Relaxed structures: P-3m1 BaMg2As2(0001) on P63/m LaBr3(10-10)

2 cells of BaMg2As2(0001) on 1 of LaBr3(10-10), with [11-20] along [0001]; the film is strained by +3.0% and +1.1% in the plane and −1.1% along its normal. The learned potential PET-MAD placed the film on the substrate, for up to three pairs of terminations. DFT then relaxed up to 6 Å on each side of the interface, with the rest of the substrate held and the rest of the film rigid, and the same atoms of each slab alone.

The interface (12 As, 6 Ba, 18 Br, 6 La and 12 Mg atoms), relaxed in r2SCAN+rVV10:
54
Lattice="4.5152 0 0 0 7.973 0 0 0 56" pbc="T T F"
Br 1.13 4.936 7.059
Br 1.13 1.825 8.527
La 3.39 4.005 8.841
Br 3.39 7.08 9.136
Br 1.129 4.815 10.797
La 1.128 7.946 11.076
Br 3.385 2.066 11.315
Br 3.386 6.712 12.783
Br 1.129 1.261 13.974
Br 1.129 5.865 15.441
La 3.386 0 15.68
Br 3.386 3.139 16.036
Br 1.129 0.847 17.626
La 1.129 3.987 17.982
Br 3.386 6.095 18.221
Br 3.386 2.725 19.688
Br 1.129 5.248 20.879
Br 1.132 1.895 22.464
La 3.389 4.029 22.558
Br 3.393 7.159 22.906
Br 1.133 4.763 24.48
La 1.138 7.912 25.008
Br 3.395 2.077 25.395
Br 3.395 6.508 26.334
Mg 3.406 1.748 28.148
Mg 1.157 5.543 28.291
As 1.147 0.344 28.572
As 3.413 4.265 29.064
Ba 3.412 6.973 30.947
Ba 1.154 2.929 30.998
As 3.412 1.622 33.059
As 1.154 5.608 33.059
Mg 1.154 0.286 33.849
Mg 3.412 4.273 33.849
Mg 3.412 1.63 35.74
Mg 1.154 5.616 35.74
As 1.154 0.294 36.53
As 3.411 4.28 36.53
Ba 1.154 2.952 38.619
Ba 3.411 6.938 38.619
As 3.412 1.622 40.707
As 1.154 5.608 40.707
Mg 1.154 0.286 41.497
Mg 3.412 4.273 41.497
Mg 3.412 1.63 43.388
Mg 1.154 5.616 43.388
As 1.154 0.294 44.178
As 3.411 4.28 44.178
Ba 1.153 2.946 46.249
Ba 3.41 6.933 46.249
As 3.407 1.625 48.413
As 1.15 5.611 48.413
Mg 1.149 0.287 48.958
Mg 3.407 4.274 48.958

The slab of P63/m LaBr3(10-10) alone (18 Br and 6 La atoms), relaxed in r2SCAN+rVV10:
24
Lattice="4.5152 0 0 0 7.973 0 0 0 33.6" pbc="T T F"
Br 1.13 4.936 7.028
Br 1.13 1.825 8.496
La 3.39 4.005 8.81
Br 3.39 7.08 9.105
Br 1.129 4.815 10.766
La 1.128 7.946 11.045
Br 3.385 2.066 11.284
Br 3.386 6.712 12.752
Br 1.129 1.261 13.943
Br 1.129 5.865 15.41
La 3.386 0 15.649
Br 3.386 3.139 16.005
Br 1.129 0.847 17.595
La 1.129 3.987 17.951
Br 3.386 6.095 18.19
Br 3.386 2.725 19.657
Br 1.129 5.248 20.848
Br 1.13 1.917 22.315
La 3.385 4.016 22.557
Br 3.389 7.151 22.829
Br 1.127 4.883 24.492
La 1.129 7.962 24.785
Br 3.387 2.16 25.097
Br 3.387 7.029 26.572

The strained slab of P-3m1 BaMg2As2(0001) alone (12 As, 6 Ba and 12 Mg atoms), relaxed in r2SCAN+rVV10:
30
Lattice="4.5152 0 0 0 7.973 0 0 0 34.56" pbc="T T F"
Mg 3.416 1.63 6.94
Mg 1.158 5.617 6.94
As 1.159 0.293 7.486
As 3.417 4.279 7.486
Ba 1.16 2.956 9.649
Ba 3.418 6.942 9.649
As 3.42 1.623 11.72
As 1.163 5.609 11.72
Mg 1.163 0.287 12.511
Mg 3.42 4.274 12.511
Mg 3.42 1.631 14.401
Mg 1.163 5.617 14.401
As 1.162 0.295 15.192
As 3.42 4.282 15.192
Ba 1.162 2.953 17.28
Ba 3.42 6.939 17.28
As 3.42 1.623 19.368
As 1.163 5.609 19.368
Mg 1.163 0.287 20.159
Mg 3.42 4.274 20.159
Mg 3.42 1.631 22.049
Mg 1.163 5.617 22.049
As 1.162 0.295 22.84
As 3.42 4.282 22.84
Ba 1.161 2.947 24.911
Ba 3.419 6.934 24.911
As 3.416 1.626 27.074
As 1.158 5.612 27.074
Mg 1.158 0.288 27.619
Mg 3.415 4.275 27.619
